Relaxed point defects in ZnGaGeN3 (Cc)

Each is one defect in a periodic cell, named by the atoms that it adds and removes. Nearby atoms may have rearranged, and its site needn't be the most stable one. Unless it was free, the lattice is the bulk crystal's, which may come from another functional.

One N vacancy (Ga12Ge12N35Zn12, charge +3), relaxed in r2SCAN:
71
Lattice="-9.5595 0 -0.0206 -4.7797 -8.2923 -0.0103 -0.0138 0 10.335" pbc="T T T"
Ga -7.982 -0.914 -0.014
N -11.299 -6.354 1.83
N -7.887 -6.443 1.93
N -6.481 -3.595 1.858
N -7.881 -0.914 1.929
N -1.688 -0.842 1.868
N -4.83 -6.566 1.991
N -9.631 -3.768 1.97
N -4.859 -1.058 1.969
Ga -12.797 -7.407 2.593
Zn -9.56 -7.403 2.562
Ge -6.388 -7.363 2.561
Ga -7.975 -4.622 2.583
Zn -9.572 -1.839 2.585
Ge -6.418 -1.848 2.574
Ge -10.892 -4.803 2.687
Zn -5.062 -4.763 2.664
Ga -3.247 -1.53 2.71
N -6.462 -7.455 4.444
N -12.665 -7.386 4.514
N -11.226 -4.704 4.478
N -7.861 -4.616 4.507
N -6.454 -1.918 4.453
N -3.081 -1.851 4.543
N -9.613 -7.267 4.556
N -4.819 -4.49 4.575
N -9.602 -1.744 4.575
Ge -6.385 -3.669 5.149
Ge -11.172 -6.506 5.16
Ga -7.991 -6.439 5.169
Zn -4.785 -6.435 5.189
Ga -3.216 -3.67 5.184
Zn -9.516 -3.635 5.192
Ga -7.992 -0.915 5.176
Zn -4.813 -0.888 5.199
Ge -1.564 -0.909 5.164
N -11.245 -6.382 7.029
N -6.456 -3.604 7.033
N -1.673 -0.833 7.041
N -7.886 -6.445 7.099
N -3.1 -3.679 7.129
N -7.883 -0.918 7.104
N -4.838 -6.554 7.185
N -9.597 -3.782 7.171
N -4.841 -1.015 7.184
Ga -12.786 -7.394 7.736
Zn -9.568 -7.389 7.748
Ge -6.395 -7.367 7.72
Ge -11.136 -4.621 7.662
Ga -7.986 -4.625 7.742
Zn -4.824 -4.649 7.714
Zn -9.57 -1.86 7.747
Ge -6.394 -1.841 7.719
Ga -3.211 -1.815 7.703
N -6.477 -7.462 9.613
N -11.232 -4.694 9.581
N -6.465 -1.927 9.612
N -12.666 -7.385 9.674
N -7.879 -4.619 9.685
N -3.112 -1.832 9.689
N -9.621 -7.263 9.766
N -4.858 -4.535 9.811
N -9.619 -1.746 9.762
Ga -3.243 -3.677 9.921
Ge -11.181 -6.457 10.253
Zn -4.801 -6.474 10.312
Ga -7.994 -6.439 10.315
Zn -9.568 -3.665 10.272
Ge -6.413 -3.67 10.296
Zn -4.815 -0.895 10.288
Ge -1.602 -0.92 10.297

One N vacancy (Ga12Ge12N35Zn12, charge -3), loosely relaxed in r2SCAN:
71
Lattice="-9.5595 0 -0.0206 -4.7797 -8.2923 -0.0103 -0.0138 0 10.335" pbc="T T T"
Ga -7.984 -6.409 0.021
Zn -4.784 -6.378 0.005
Zn -9.479 -3.667 0.02
Ga -3.21 -3.697 0.005
Ga -7.953 -0.906 -0.012
Zn -4.825 -0.934 0.031
Ge -6.3 -3.65 0.161
N -11.235 -6.36 1.849
N -7.949 -6.529 1.949
N -1.717 -0.886 1.877
N -7.944 -0.828 1.909
N -4.85 -6.61 1.998
N -9.5 -3.825 2.029
N -3.117 -3.734 1.954
N -4.93 -1.13 2.038
Ge -6.587 -2.098 2.444
Ge -6.417 -7.397 2.529
Zn -5.072 -4.669 2.547
Ge -11.105 -4.6 2.524
Zn -9.551 -1.878 2.547
Zn -9.617 -7.486 2.562
Ga -12.778 -7.361 2.555
Ga -7.655 -4.573 2.625
Ga -3.282 -1.896 2.564
N -6.475 -7.456 4.442
N -11.224 -4.678 4.429
N -12.66 -7.343 4.503
N -6.457 -1.871 4.51
N -3.088 -1.851 4.512
N -9.616 -7.26 4.587
N -7.901 -4.615 4.627
N -4.831 -4.484 4.62
N -9.617 -1.726 4.581
Ge -11.159 -6.435 5.12
Zn -4.807 -6.409 5.141
Ga -3.205 -3.672 5.146
Ge -6.396 -3.638 5.131
Ga -7.982 -0.89 5.134
Zn -4.803 -0.908 5.124
Ge -1.609 -0.918 5.137
Ga -7.998 -6.43 5.172
Zn -9.56 -3.651 5.159
N -11.242 -6.345 7.02
N -6.462 -3.57 7.028
N -1.688 -0.832 7.038
N -7.879 -6.44 7.118
N -3.069 -3.659 7.088
N -4.809 -1.002 7.144
N -7.901 -0.875 7.072
N -4.848 -6.551 7.157
N -9.602 -3.776 7.182
Ga -12.785 -7.359 7.729
Ge -6.391 -7.368 7.732
Ge -11.153 -4.588 7.723
Zn -4.805 -4.599 7.708
Zn -9.564 -1.85 7.74
Ge -6.388 -1.801 7.689
Zn -9.571 -7.391 7.752
Ga -7.962 -4.595 7.771
Ga -3.222 -1.848 7.758
N -6.463 -1.858 9.522
N -6.47 -7.461 9.621
N -11.209 -4.679 9.613
N -12.664 -7.351 9.658
N -7.838 -4.618 9.683
N -4.79 -4.503 9.662
N -3.095 -1.858 9.695
N -9.614 -1.736 9.745
N -9.612 -7.273 9.757
Ge -11.162 -6.448 10.291
Ge -1.608 -0.93 10.322

One N vacancy (Ga12Ge12N35Zn12, charge +1), loosely relaxed in r2SCAN:
71
Lattice="-9.5595 0 -0.0206 -4.7797 -8.2923 -0.0103 -0.0138 0 10.335" pbc="T T T"
Ga -7.98 -6.442 0.004
Zn -9.565 -3.68 -0.021
Ga -3.196 -3.67 0
Ga -7.987 -0.933 -0.011
Zn -4.78 -0.903 0
N -11.298 -6.37 1.862
N -7.799 -6.448 1.94
N -3.097 -3.669 1.944
N -6.478 -3.582 1.866
N -7.897 -0.911 1.929
N -1.653 -0.833 1.875
N -9.616 -3.822 1.993
N -4.833 -1.016 2.012
Ge -6.231 -7.34 2.532
Ga -12.807 -7.398 2.577
Zn -9.545 -7.388 2.573
Ge -11.17 -4.611 2.558
Ga -7.993 -4.628 2.586
Zn -4.797 -4.424 2.625
Zn -9.579 -1.896 2.574
Ge -6.392 -1.814 2.566
Ga -3.2 -1.812 2.596
N -6.441 -7.451 4.439
N -11.252 -4.69 4.443
N -12.677 -7.376 4.501
N -7.88 -4.617 4.521
N -6.463 -1.921 4.454
N -3.096 -1.849 4.53
N -9.617 -7.265 4.575
N -4.841 -4.513 4.587
N -9.613 -1.752 4.582
Ge -11.167 -6.45 5.122
Ga -7.984 -6.445 5.146
Ge -6.4 -3.684 5.142
Ge -1.598 -0.919 5.138
Zn -4.8 -6.431 5.201
Zn -9.571 -3.671 5.166
Ga -3.211 -3.67 5.181
Ga -8.003 -0.917 5.162
Zn -4.787 -0.893 5.179
N -11.257 -6.374 7.018
N -6.469 -3.604 7.034
N -1.688 -0.844 7.036
N -7.886 -6.449 7.093
N -3.114 -3.683 7.118
N -7.884 -0.919 7.1
N -4.841 -6.549 7.211
N -9.624 -3.801 7.173
N -4.839 -1.025 7.188
Ga -12.775 -7.394 7.725
Zn -9.581 -7.392 7.741
Ge -6.403 -7.384 7.707
Ge -11.178 -4.616 7.709
Ga -8.004 -4.627 7.74
Zn -9.581 -1.876 7.732
Ge -6.39 -1.845 7.72
Zn -4.806 -4.618 7.754
Ga -3.219 -1.853 7.753
N -6.466 -7.465 9.618
N -11.261 -4.7 9.605
N -6.465 -1.93 9.616
N -12.671 -7.392 9.692
N -7.88 -4.626 9.682
N -3.102 -1.854 9.698
N -9.617 -1.754 9.745
N -9.622 -7.265 9.768
N -4.845 -4.514 9.811
Zn -4.802 -6.438 10.138
Ge -11.175 -6.451 10.298
Ge -6.41 -3.682 10.308
Ge -1.604 -0.938 10.318

One N vacancy (Ga12Ge12N35Zn12, charge -1), loosely relaxed in r2SCAN:
71
Lattice="-9.5595 0 -0.0206 -4.7797 -8.2923 -0.0103 -0.0138 0 10.335" pbc="T T T"
Ga -7.982 -6.422 0.005
Ga -7.947 -0.956 0.008
Zn -4.822 -0.97 0.038
Ge -6.241 -3.847 0.086
N -11.24 -6.357 1.846
N -3.09 -3.677 1.913
N -7.923 -0.886 1.943
N -1.756 -0.801 1.867
N -4.841 -6.551 1.994
N -7.885 -6.338 1.961
N -9.605 -3.739 1.982
N -4.968 -1.124 2.053
Ge -6.414 -7.332 2.542
Ge -11.14 -4.598 2.521
Zn -4.796 -4.621 2.484
Ga -12.772 -7.38 2.561
Zn -9.594 -7.431 2.56
Ga -7.904 -4.411 2.596
Zn -9.619 -1.811 2.563
Ga -3.282 -1.85 2.571
Ge -6.568 -2.013 2.667
N -6.475 -7.434 4.437
N -11.238 -4.677 4.416
N -12.665 -7.351 4.507
N -7.878 -4.587 4.549
N -4.867 -4.453 4.515
N -3.104 -1.829 4.511
N -9.612 -7.251 4.575
N -6.465 -1.838 4.59
N -9.619 -1.708 4.589
Ge -11.162 -6.438 5.118
Zn -4.805 -6.393 5.126
Ga -3.217 -3.656 5.124
Ge -1.617 -0.902 5.14
Ga -7.999 -6.412 5.151
Zn -9.574 -3.637 5.152
Ge -6.399 -3.628 5.158
Ga -8.011 -0.87 5.212
Zn -4.791 -0.876 5.193
N -11.241 -6.37 7.015
N -6.454 -3.612 7.037
N -1.7 -0.837 7.036
N -4.835 -6.584 7.133
N -7.887 -6.45 7.092
N -3.078 -3.674 7.059
N -7.888 -0.92 7.146
N -9.605 -3.786 7.16
N -4.841 -1.03 7.208
Ga -12.776 -7.384 7.742
Ge -6.394 -7.372 7.714
Ge -11.157 -4.609 7.692
Ga -7.981 -4.62 7.747
Zn -4.78 -4.646 7.67
Zn -9.57 -7.404 7.766
Zn -9.587 -1.863 7.75
Ge -6.39 -1.868 7.767
Ga -3.224 -1.863 7.754
N -6.466 -7.459 9.609
N -11.193 -4.706 9.586
N -4.723 -4.581 9.615
N -6.457 -2.008 9.645
N -12.629 -7.413 9.674
N -7.846 -4.644 9.654
N -3.096 -1.868 9.693
N -9.6 -7.312 9.789
N -9.618 -1.738 9.76
Ge -11.15 -6.465 10.287
Zn -4.762 -6.453 10.307
Zn -9.511 -3.676 10.297
Ga -3.187 -3.706 10.292
Ge -1.615 -0.924 10.31

One N vacancy (Ga12Ge12N35Zn12, charge +2, atomic moments summing to 0.6 μB), relaxed in r2SCAN:
71
Lattice="-9.5595 0 -0.0206 -4.7797 -8.2923 -0.0103 -0.0138 0 10.335" pbc="T T T"
Ga -7.982 -6.442 -0.015
Ga -7.977 -0.913 -0.017
N -11.274 -6.348 1.842
N -7.886 -6.445 1.929
N -6.483 -3.608 1.866
N -7.864 -0.91 1.925
N -1.673 -0.843 1.87
N -4.833 -6.566 1.995
N -9.634 -3.767 1.979
N -4.837 -1.068 1.987
Ga -12.779 -7.392 2.578
Zn -9.566 -7.388 2.57
Ge -6.395 -7.369 2.564
Zn -4.988 -4.728 2.642
Ge -11.137 -4.621 2.568
Ga -8.02 -4.628 2.588
Zn -9.555 -1.85 2.579
Ge -6.404 -1.854 2.571
Ga -3.21 -1.689 2.657
N -6.462 -7.453 4.45
N -11.243 -4.688 4.444
N -12.661 -7.381 4.507
N -7.872 -4.617 4.514
N -6.455 -1.922 4.454
N -3.084 -1.857 4.539
N -9.613 -7.271 4.565
N -4.824 -4.491 4.581
N -9.602 -1.74 4.579
Ge -11.168 -6.468 5.124
Ge -6.39 -3.676 5.145
Ga -7.995 -6.44 5.167
Zn -4.785 -6.433 5.182
Zn -9.556 -3.653 5.162
Ga -3.209 -3.678 5.189
Ga -7.989 -0.909 5.169
Zn -4.8 -0.893 5.188
Ge -1.576 -0.914 5.157
N -11.245 -6.372 7.012
N -6.456 -3.608 7.035
N -1.682 -0.838 7.042
N -7.886 -6.446 7.101
N -3.103 -3.68 7.126
N -7.878 -0.919 7.101
N -4.837 -6.551 7.187
N -9.608 -3.787 7.164
N -4.834 -1.023 7.187
Ga -12.776 -7.389 7.727
Zn -9.577 -7.39 7.739
Ge -6.394 -7.37 7.717
Ge -11.151 -4.616 7.677
Ga -7.993 -4.623 7.738
Zn -4.805 -4.64 7.732
Zn -9.57 -1.865 7.735
Ge -6.39 -1.845 7.719
Ga -3.212 -1.839 7.729
N -6.473 -7.461 9.612
N -11.228 -4.699 9.592
N -6.46 -1.932 9.613
N -12.66 -7.385 9.667
N -7.873 -4.623 9.68
N -3.099 -1.842 9.708
N -9.611 -1.744 9.75
N -9.62 -7.27 9.761
N -4.842 -4.523 9.813
Ga -3.215 -3.681 10.091
Ge -11.176 -6.461 10.28
Zn -4.795 -6.469 10.315
Zn -9.559 -3.664 10.299
Ge -6.408 -3.678 10.304
Zn -4.807 -0.899 10.307
Ge -1.59 -0.918 10.304

One N vacancy (Ga12Ge12N35Zn12, charge -2, atomic moments summing to 0.6 μB), loosely relaxed in r2SCAN:
71
Lattice="-9.5595 0 -0.0206 -4.7797 -8.2923 -0.0103 -0.0138 0 10.335" pbc="T T T"
Ga -7.981 -6.413 0.01
Zn -9.484 -3.672 -0.001
Ga -7.95 -0.931 -0.001
Zn -4.821 -0.947 0.034
Ge -6.257 -3.734 0.117
N -11.238 -6.36 1.848
N -3.112 -3.71 1.936
N -7.932 -0.862 1.927
N -1.733 -0.847 1.872
N -4.848 -6.577 1.995
N -7.92 -6.44 1.954
N -9.548 -3.79 2.015
N -4.941 -1.117 2.047
Ge -6.415 -7.367 2.535
Ge -11.127 -4.601 2.525
Zn -4.951 -4.629 2.504
Zn -9.601 -7.455 2.563
Ga -12.777 -7.371 2.556
Ga -7.784 -4.501 2.619
Ge -6.567 -2.054 2.561
Ga -3.28 -1.874 2.567
Zn -9.584 -1.849 2.556
N -6.476 -7.448 4.439
N -11.234 -4.678 4.424
N -12.664 -7.347 4.504
N -6.463 -1.856 4.543
N -3.097 -1.842 4.511
N -9.615 -7.256 4.583
N -7.895 -4.605 4.599
N -4.852 -4.469 4.563
N -9.619 -1.72 4.586
Ge -11.162 -6.437 5.119
Zn -4.807 -6.401 5.129
Ga -3.215 -3.665 5.134
Ge -6.401 -3.635 5.144
Ge -1.614 -0.912 5.139
Ga -7.999 -6.425 5.167
Zn -9.57 -3.646 5.161
Ga -7.998 -0.881 5.17
Zn -4.799 -0.893 5.156
N -11.244 -6.357 7.018
N -6.458 -3.59 7.031
N -1.694 -0.836 7.037
N -4.842 -6.568 7.142
N -7.882 -6.445 7.109
N -3.072 -3.667 7.073
N -7.895 -0.897 7.104
N -9.603 -3.782 7.176
N -4.824 -1.015 7.172
Ga -12.782 -7.372 7.735
Ge -6.391 -7.371 7.722
Ge -11.156 -4.598 7.71
Zn -4.79 -4.623 7.684
Zn -9.575 -1.857 7.746
Ge -6.389 -1.832 7.723
Zn -9.571 -7.397 7.758
Ga -7.969 -4.606 7.763
Ga -3.224 -1.856 7.755
N -6.466 -7.461 9.615
N -11.198 -4.692 9.603
N -4.752 -4.543 9.631
N -6.459 -1.923 9.575
N -12.647 -7.382 9.666
N -7.836 -4.627 9.672
N -3.095 -1.863 9.694
N -9.605 -7.289 9.771
N -9.615 -1.739 9.754
Ge -11.157 -6.457 10.291
Zn -4.781 -6.412 10.321
Ga -3.204 -3.702 10.317
Ge -1.611 -0.928 10.316

One Zn vacancy (Ga12Ge12N36Zn11, charge -1, atomic moments summing to 0.7 μB), loosely relaxed in r2SCAN:
71
Lattice="-9.5595 0 -0.0206 -4.7797 -8.2923 -0.0103 -0.0138 0 10.335" pbc="T T T"
Ga -7.947 -6.458 -0.006
Zn -9.561 -3.665 -0.004
Ge -6.43 -3.665 -0.007
Ga -3.15 -3.682 0.027
Ga -8.002 -0.86 -0.013
N -11.228 -6.367 1.853
N -7.871 -6.442 1.938
N -3.085 -3.677 1.949
N -6.461 -3.599 1.873
N -7.874 -0.913 1.933
N -1.677 -0.827 1.867
N -9.608 -3.787 2.012
N -4.829 -1.028 2.008
N -4.823 -6.51 2.11
Ga -12.786 -7.362 2.529
Ge -6.352 -7.349 2.53
Ge -11.158 -4.618 2.546
Zn -9.568 -7.39 2.564
Ga -7.99 -4.626 2.584
Zn -4.788 -4.633 2.579
Zn -9.573 -1.852 2.566
Ge -6.385 -1.834 2.555
Ga -3.202 -1.844 2.582
N -6.481 -7.467 4.441
N -11.239 -4.69 4.44
N -6.46 -1.927 4.449
N -12.637 -7.388 4.496
N -7.872 -4.614 4.523
N -3.096 -1.855 4.527
N -9.612 -7.267 4.583
N -4.831 -4.491 4.607
N -9.614 -1.74 4.581
Ge -11.165 -6.454 5.128
Zn -4.79 -6.444 5.123
Ge -6.378 -3.686 5.142
Ge -1.606 -0.919 5.143
Ga -7.986 -6.444 5.162
Zn -9.568 -3.662 5.164
Ga -3.213 -3.675 5.178
Ga -7.992 -0.904 5.159
Zn -4.787 -0.896 5.177
N -11.246 -6.36 7.015
N -6.47 -3.6 7.037
N -1.686 -0.846 7.031
N -4.843 -6.57 7.144
N -7.88 -6.438 7.092
N -3.108 -3.682 7.121
N -7.886 -0.92 7.091
N -9.62 -3.787 7.173
N -4.84 -1.023 7.189
Ge -6.393 -7.377 7.737
Zn -4.805 -4.688 7.743
Ge -11.17 -4.612 7.712
Ga -8.001 -4.623 7.744
Zn -9.578 -1.858 7.745
Ge -6.398 -1.838 7.724
Ga -12.789 -7.378 7.769
Zn -9.578 -7.38 7.761
Ga -3.214 -1.849 7.764
N -6.574 -7.511 9.562
N -12.562 -7.438 9.625
N -11.234 -4.699 9.605
N -6.468 -1.931 9.615
N -7.882 -4.624 9.687
N -4.833 -4.312 9.683
N -3.099 -1.87 9.703
N -9.601 -7.247 9.765
N -9.617 -1.749 9.756
Ge -11.185 -6.477 10.282
Zn -4.791 -0.882 10.319
Ge -1.598 -0.891 10.301

One Ga vacancy (Ga11Ge12N36Zn12, charge -3), relaxed in r2SCAN:
71
Lattice="-9.5595 0 -0.0206 -4.7797 -8.2923 -0.0103 -0.0138 0 10.335" pbc="T T T"
Zn -4.743 -6.347 0.006
Zn -9.665 -3.65 -0.008
Zn -4.746 -0.984 0.009
Ga -7.986 -0.907 -0.013
N -11.231 -6.364 1.847
N -7.876 -6.44 1.927
N -6.486 -3.601 1.856
N -7.878 -0.912 1.935
N -1.687 -0.828 1.863
N -4.829 -6.567 2.029
N -9.62 -3.781 2.02
N -4.84 -1.022 2.039
N -3.12 -3.687 2.096
Ge -6.387 -7.377 2.541
Ge -11.209 -4.583 2.521
Zn -4.769 -4.609 2.498
Ge -6.386 -1.856 2.543
Ga -3.208 -1.898 2.534
Ga -12.756 -7.37 2.55
Zn -9.58 -7.388 2.554
Ga -8.002 -4.612 2.558
Zn -9.593 -1.855 2.551
N -6.463 -7.447 4.444
N -6.473 -1.934 4.444
N -12.64 -7.384 4.497
N -11.21 -4.711 4.454
N -7.875 -4.623 4.508
N -3.09 -1.832 4.526
N -9.604 -7.278 4.584
N -4.845 -4.507 4.586
N -9.615 -1.726 4.576
Ge -11.151 -6.451 5.138
Zn -9.574 -3.666 5.147
Ge -6.384 -3.695 5.141
Ga -3.199 -3.676 5.13
Ga -7.992 -6.438 5.169
Zn -4.782 -6.421 5.156
Ga -7.992 -0.909 5.161
Zn -4.777 -0.916 5.166
Ge -1.612 -0.914 5.155
N -11.24 -6.385 7.018
N -6.497 -3.599 7.024
N -1.689 -0.824 7.038
N -7.885 -6.439 7.108
N -9.625 -3.777 7.139
N -3.091 -3.685 7.072
N -7.886 -0.911 7.097
N -4.829 -6.557 7.154
N -4.842 -1.047 7.165
Ga -12.777 -7.374 7.745
Ge -6.38 -7.361 7.74
Ge -6.394 -1.85 7.729
Zn -9.579 -7.422 7.786
Ge -11.176 -4.609 7.752
Ga -8.027 -4.605 7.774
Zn -4.765 -4.608 7.819
Zn -9.593 -1.866 7.75
Ga -3.22 -1.892 7.824
N -6.435 -7.41 9.623
N -11.13 -4.742 9.557
N -6.494 -1.935 9.611
N -12.655 -7.382 9.677
N -7.958 -4.595 9.704
N -4.9 -4.535 9.737
N -3.109 -1.753 9.669
N -9.62 -7.325 9.791
N -9.622 -1.713 9.755
Ge -11.161 -6.409 10.265
Ga -8.009 -6.437 10.303
Ge -6.376 -3.729 10.27
Ge -1.656 -0.922 10.28

One Ga vacancy (Ga11Ge12N36Zn12, charge -2, atomic moments summing to 0.7 μB), loosely relaxed in r2SCAN:
71
Lattice="-9.5595 0 -0.0206 -4.7797 -8.2923 -0.0103 -0.0138 0 10.335" pbc="T T T"
Ga -7.99 -6.45 -0.017
Zn -4.731 -6.418 0.026
Zn -9.659 -3.658 -0.008
Ga -7.991 -0.901 -0.004
Zn -4.746 -0.943 0.019
N -11.234 -6.362 1.849
N -7.871 -6.439 1.932
N -6.477 -3.595 1.868
N -7.877 -0.912 1.939
N -1.686 -0.836 1.864
N -4.83 -6.565 2.028
N -9.62 -3.787 2.012
N -4.838 -1.015 2.038
N -3.136 -3.691 2.057
Ge -6.387 -7.383 2.546
Ge -11.218 -4.579 2.514
Zn -4.768 -4.616 2.538
Ga -3.213 -1.903 2.538
Ga -12.754 -7.37 2.56
Zn -9.581 -7.381 2.56
Ga -8.008 -4.615 2.57
Zn -9.589 -1.863 2.556
Ge -6.382 -1.84 2.557
N -6.46 -7.448 4.445
N -11.215 -4.706 4.446
N -12.642 -7.382 4.504
N -7.873 -4.622 4.514
N -6.472 -1.934 4.452
N -3.091 -1.835 4.523
N -9.604 -7.273 4.585
N -4.842 -4.51 4.604
N -9.612 -1.729 4.577
Ge -11.151 -6.446 5.134
Zn -9.576 -3.667 5.144
Ge -6.384 -3.694 5.142
Ga -3.195 -3.674 5.13
Ge -1.61 -0.918 5.148
Ga -7.99 -6.441 5.167
Zn -4.783 -6.428 5.162
Ga -7.993 -0.908 5.162
Zn -4.777 -0.91 5.16
N -11.239 -6.378 7.017
N -6.485 -3.599 7.034
N -1.682 -0.827 7.034
N -7.879 -6.441 7.11
N -9.62 -3.776 7.142
N -3.088 -3.679 7.079
N -7.885 -0.911 7.101
N -4.83 -6.551 7.172
N -4.84 -1.04 7.163
Ga -12.768 -7.374 7.74
Ge -6.382 -7.37 7.736
Ge -11.167 -4.609 7.748
Zn -4.751 -4.602 7.741
Zn -9.589 -1.866 7.747
Ge -6.39 -1.841 7.72
Zn -9.578 -7.415 7.774
Ga -8.023 -4.609 7.755
Ga -3.214 -1.874 7.802
N -6.426 -7.416 9.629
N -11.142 -4.731 9.562
N -6.48 -1.918 9.613
N -12.644 -7.382 9.675
N -7.913 -4.611 9.694
N -5.005 -4.616 9.68
N -3.129 -1.745 9.658
N -9.615 -7.306 9.779
N -9.619 -1.723 9.756
Ge -11.155 -6.404 10.273
Ge -6.431 -3.662 10.314
Ge -1.654 -0.944 10.29

One Ge vacancy (Ga12Ge11N36Zn12, charge -4), loosely relaxed in r2SCAN:
71
Lattice="-9.5595 0 -0.0206 -4.7797 -8.2923 -0.0103 -0.0138 0 10.335" pbc="T T T"
Zn -4.816 -6.337 0.005
Zn -9.46 -3.681 -0.014
Zn -4.836 -1.007 0.002
N -11.243 -6.364 1.843
N -7.887 -6.454 1.935
N -3.079 -3.673 1.94
N -7.868 -0.915 1.931
N -1.681 -0.838 1.868
N -4.832 -6.57 2.037
N -9.613 -3.787 2.024
N -6.446 -3.619 2.045
N -4.831 -1.024 2.043
Ga -12.767 -7.394 2.54
Zn -9.572 -7.397 2.547
Ge -6.396 -7.367 2.54
Ge -11.163 -4.606 2.524
Ga -7.938 -4.587 2.521
Zn -4.837 -4.594 2.487
Zn -9.555 -1.862 2.543
Ge -6.387 -1.912 2.535
Ga -3.217 -1.862 2.565
N -6.474 -7.46 4.442
N -11.246 -4.697 4.429
N -12.653 -7.371 4.492
N -7.887 -4.628 4.521
N -6.458 -1.886 4.477
N -3.081 -1.855 4.514
N -9.617 -7.261 4.579
N -4.824 -4.501 4.593
N -9.611 -1.727 4.568
Ge -11.166 -6.449 5.134
Zn -9.557 -3.67 5.139
Ge -6.391 -3.671 5.119
Ga -7.997 -6.426 5.168
Zn -4.791 -6.413 5.156
Ga -3.216 -3.679 5.173
Ga -7.983 -0.902 5.167
Zn -4.792 -0.905 5.161
Ge -1.602 -0.922 5.15
N -11.252 -6.366 7.026
N -6.485 -3.583 7.001
N -1.688 -0.843 7.039
N -4.849 -6.565 7.148
N -7.889 -6.459 7.086
N -9.618 -3.786 7.126
N -3.079 -3.671 7.09
N -4.822 -1.03 7.145
N -7.896 -0.897 7.079
Ge -6.396 -7.366 7.725
Ge -11.157 -4.596 7.728
Zn -9.559 -1.878 7.747
Ga -12.801 -7.38 7.77
Zn -9.57 -7.417 7.793
Ga -7.983 -4.604 7.829
Zn -4.854 -4.603 7.848
Ga -3.231 -1.865 7.766
Ge -6.392 -1.838 7.783
N -6.482 -7.471 9.608
N -11.198 -4.691 9.604
N -6.447 -1.785 9.562
N -12.688 -7.375 9.694
N -7.987 -4.673 9.654
N -4.773 -4.553 9.734
N -3.081 -1.865 9.696
N -9.624 -7.334 9.797
N -9.614 -1.739 9.756
Ge -11.17 -6.462 10.262
Ga -8.01 -6.378 10.294
Ga -3.279 -3.726 10.301
Ga -7.932 -0.964 10.295
Ge -1.605 -0.928 10.298

One Ge vacancy (Ga12Ge11N36Zn12, charge -3, atomic moments summing to 0.7 μB), loosely relaxed in r2SCAN:
71
Lattice="-9.5595 0 -0.0206 -4.7797 -8.2923 -0.0103 -0.0138 0 10.335" pbc="T T T"
Zn -4.817 -6.42 0.024
Zn -9.456 -3.679 -0.013
Ga -3.232 -3.667 0.009
Zn -4.841 -0.981 0.004
N -11.248 -6.364 1.847
N -7.886 -6.453 1.933
N -7.865 -0.922 1.93
N -1.683 -0.841 1.874
N -4.831 -6.571 2.037
N -9.612 -3.791 2.015
N -3.09 -3.675 1.953
N -6.428 -3.629 2.015
N -4.831 -1.021 2.037
Ga -12.766 -7.403 2.549
Ge -6.399 -7.369 2.545
Ge -11.16 -4.608 2.532
Ga -7.931 -4.584 2.521
Zn -4.838 -4.607 2.53
Zn -9.554 -1.866 2.548
Ge -6.381 -1.92 2.527
Zn -9.573 -7.397 2.552
Ga -3.221 -1.853 2.579
N -6.47 -7.458 4.445
N -11.249 -4.692 4.433
N -12.656 -7.371 4.498
N -7.888 -4.622 4.518
N -6.457 -1.889 4.468
N -3.082 -1.855 4.522
N -9.618 -7.258 4.578
N -4.826 -4.505 4.614
N -9.611 -1.728 4.571
Ge -11.167 -6.448 5.132
Zn -9.56 -3.667 5.139
Ge -6.394 -3.667 5.114
Ga -7.997 -6.424 5.16
Zn -4.791 -6.42 5.166
Ga -3.217 -3.676 5.177
Ga -7.981 -0.905 5.163
Zn -4.795 -0.902 5.156
Ge -1.6 -0.92 5.151
N -11.256 -6.362 7.027
N -6.492 -3.577 7.004
N -1.688 -0.838 7.042
N -7.889 -6.45 7.083
N -9.625 -3.783 7.134
N -3.096 -3.672 7.108
N -4.826 -1.022 7.142
N -7.9 -0.896 7.079
N -4.849 -6.556 7.169
Ge -6.404 -7.364 7.724
Ge -11.162 -4.596 7.723
Zn -9.563 -1.872 7.746
Ga -12.795 -7.383 7.762
Zn -9.571 -7.409 7.779
Ga -7.988 -4.602 7.805
Zn -4.873 -4.588 7.759
Ge -6.395 -1.822 7.778
Ga -3.233 -1.849 7.758
N -6.486 -7.471 9.612
N -11.244 -4.686 9.61
N -7.97 -4.673 9.645
N -6.438 -1.801 9.563
N -12.69 -7.371 9.694
N -4.679 -4.636 9.673
N -3.092 -1.852 9.694
N -9.626 -7.312 9.783
N -9.616 -1.742 9.756
Ge -11.17 -6.464 10.274
Ga -8.01 -6.385 10.305
Ga -7.928 -0.975 10.299
Ge -1.603 -0.928 10.308
